Relaxed structures: Ca0.5Pb0.5Zr0.5Hf0.5O3/LaAl0.5Sc0.5O3 on KTaO3(001)

Each layer is strained to the substrate's lattice, and an alloy is one ordered cell. In a superlattice, the layers' middles were held while the interfaces relaxed.

Bulk Ca0.5Pb0.5Zr0.5Hf0.5O3, strained in its (001) plane, started from a⁻a⁻c⁺ tilts (Ca0.5Pb0.5Zr0.5Hf0.5O3), relaxed in r2SCAN:
{"group": "P-1", "cell": {"a": 5.643, "b": 5.643, "c": 8.244, "alpha": 90.02, "beta": 90.06, "gamma": 90.0}, "sites": [["Ca", "2i", 0.0362, 0.4955, 0.7504], ["Hf", "1b", 0, 0, 0.5], ["Hf", "1e", 0.5, 0.5, 0], ["O", "2i", 0.0012, 0.9103, 0.7487], ["O", "2i", 0.1934, 0.6946, 0.452], ["O", "2i", 0.1949, 0.6922, 0.0475], ["O", "2i", 0.2961, 0.2022, 0.5371], ["O", "2i", 0.2971, 0.2043, 0.9627], ["O", "2i", 0.4581, 0.5695, 0.7512], ["Pb", "2i", 0.4761, 0.9952, 0.2501], ["Zr", "1a", 0, 0, 0], ["Zr", "1h", 0.5, 0.5, 0.5]]}

Bulk Ca0.5Pb0.5Zr0.5Hf0.5O3, strained in its (001) plane, started from a⁻a⁻c⁻ tilts (Ca0.5Pb0.5Zr0.5Hf0.5O3), relaxed in r2SCAN:
{"group": "P-1", "cell": {"a": 5.643, "b": 5.643, "c": 8.296, "alpha": 90.01, "beta": 90.05, "gamma": 90.0}, "sites": [["Ca", "2i", 0.0093, 0.4911, 0.7353], ["Hf", "1b", 0, 0, 0.5], ["Hf", "1e", 0.5, 0.5, 0], ["O", "2i", 0.0412, 0.0591, 0.7497], ["O", "2i", 0.1876, 0.6893, 0.5003], ["O", "2i", 0.1901, 0.3118, 0.0505], ["O", "2i", 0.2918, 0.2066, 0.4577], ["O", "2i", 0.3113, 0.8096, 0.9999], ["O", "2i", 0.4398, 0.4592, 0.7521], ["Pb", "2i", 0.4926, 0.007, 0.7573], ["Zr", "1a", 0, 0, 0], ["Zr", "1h", 0.5, 0.5, 0.5]]}

Bulk LaAl0.5Sc0.5O3, strained in its (001) plane, started from a⁻a⁻c⁺ tilts (LaAl0.5Sc0.5O3), relaxed in r2SCAN:
{"group": "P2_1/c", "cell": {"a": 5.643, "b": 5.643, "c": 9.579, "beta": 125.99}, "sites": [["Al", "2a", 0, 0, 0], ["La", "4e", 0.2438, 0.5263, 0.2493], ["O", "4e", 0.1716, 0.7311, 0.959], ["O", "4e", 0.2257, 0.2135, 0.96], ["O", "4e", 0.3152, 0.5148, 0.7385], ["Sc", "2d", 0.5, 0, 0.5]]}

Bulk LaAl0.5Sc0.5O3, strained in its (001) plane, started from a⁻a⁻c⁻ tilts (LaAl0.5Sc0.5O3), relaxed in r2SCAN:
{"group": "P-1", "cell": {"a": 5.524, "b": 5.541, "c": 5.58, "alpha": 91.71, "beta": 118.92, "gamma": 118.68}, "sites": [["Al", "1a", 0, 0, 0], ["La", "2i", 0.4961, 0.752, 0.2394], ["O", "2i", 0.081, 0.291, 0.8108], ["O", "2i", 0.0914, 0.8137, 0.8001], ["O", "2i", 0.4803, 0.2408, 0.3193], ["Sc", "1g", 0, 0.5, 0.5]]}

A superlattice of the two layers (6 Al, 5 Ca, 5 Hf, 13 La, 72 O, 6 Pb, 7 Sc and 6 Zr atoms), relaxed in r2SCAN:
120
Lattice="5.643 0 0 0 5.643 0 0.038 -0.0227 47.8607" pbc="T T T"
Zr 5.619 0.008 0.14
Sc 2.812 2.799 0.063
O 4.536 3.886 0.255
O 3.834 0.995 0.387
Pb 5.627 2.743 2.072
O 2.412 3.066 2.108
Ca 2.848 5.412 2.149
O 0.527 5.596 2.136
O 3.925 1.082 3.769
O 4.507 3.973 3.814
Zr 2.821 2.813 4.133
Hf 5.643 0.001 4.178
O 1.154 1.654 4.47
O 1.725 4.544 4.562
Ca 2.792 0.209 6.207
O 3.225 2.581 6.212
Pb 0.028 2.953 6.2
O 5.123 5.639 6.196
O 1.15 1.669 7.937
O 1.735 4.535 7.853
Hf 2.819 2.813 8.244
Zr 5.641 5.635 8.244
O 3.903 1.091 8.636
O 4.488 3.958 8.552
Pb 5.613 2.676 10.307
O 2.427 3.048 10.296
Ca 2.844 5.428 10.302
O 0.503 5.626 10.316
O 3.916 1.08 11.971
O 4.498 3.96 12.061
Zr 2.818 2.809 12.367
Hf 5.64 5.631 12.367
O 1.138 1.658 12.672
O 1.72 4.539 12.763
Ca 2.792 0.19 14.431
O 3.209 2.571 14.438
Pb 0.023 2.942 14.427
O 5.133 5.635 14.418
O 1.733 4.525 16.092
O 1.147 1.658 16.173
Hf 2.819 2.8 16.476
Zr 5.64 5.625 16.488
O 4.487 3.945 16.796
O 3.899 1.077 16.878
Pb 5.621 2.671 18.542
O 2.409 3.029 18.513
Ca 2.845 5.403 18.54
O 0.501 5.613 18.553
O 3.895 1.031 20.258
O 4.48 3.962 20.27
Zr 2.819 2.782 20.572
Hf 5.642 5.609 20.611
O 1.143 1.634 20.902
O 1.732 4.532 20.955
O 3.172 2.634 22.605
O 5.233 5.622 22.684
La 2.806 0.112 22.771
Pb 0.038 2.867 22.811
O 1.265 1.427 24.387
O 1.508 4.429 24.363
Sc 2.821 2.812 24.649
Al 5.652 5.623 24.629
O 4.181 1.218 24.939
O 4.394 4.179 24.925
O 0.418 0.04 26.489
La 5.613 2.676 26.552
La 2.84 5.505 26.573
O 2.395 2.889 26.657
O 4.032 1.298 28.181
O 4.324 4.01 28.191
Sc 5.644 -0.014 28.497
Al 2.829 2.81 28.501
O 1.331 1.599 28.798
O 1.627 4.321 28.817
O 3.261 2.719 30.342
La 2.798 0.128 30.426
La 0.038 2.952 30.431
O 5.215 5.539 30.52
O 1.21 1.495 32.043
O 1.509 4.415 32.05
Sc 2.832 2.799 32.36
Al 5.654 5.62 32.36
O 4.155 1.182 32.67
O 4.455 4.103 32.678
O 0.447 0.061 34.209
La 5.626 2.65 34.293
La 2.867 5.472 34.303
O 2.403 2.882 34.387
O 4.038 1.281 35.918
O 4.338 4.004 35.925
Al 2.839 2.799 36.235
Sc 5.661 5.62 36.235
O 1.34 1.594 36.545
O 1.64 4.316 36.553
O 3.275 2.715 38.084
La 2.811 0.126 38.168
La 0.052 2.947 38.178
O 5.231 5.537 38.262
O 1.227 1.492 39.783
O 1.517 4.411 39.786
Sc 2.844 2.801 40.098
Al 5.665 5.622 40.092
O 4.172 1.189 40.404
O 4.46 4.11 40.411
O 0.46 0.052 41.923
La 5.64 2.662 42.01
La 2.878 5.477 42.026
O 2.41 2.889 42.114
O 4.069 1.303 43.611
O 4.335 4.016 43.64
Sc 5.671 -0.014 43.92
Al 2.853 2.799 43.961
O 1.366 1.579 44.245
O 1.635 4.304 44.269
O 3.307 2.671 45.825
La 0.055 2.976 45.847
La 2.81 0.154 45.875
O 5.193 5.539 45.926
O 1.193 1.588 47.451
O 1.641 4.407 47.458
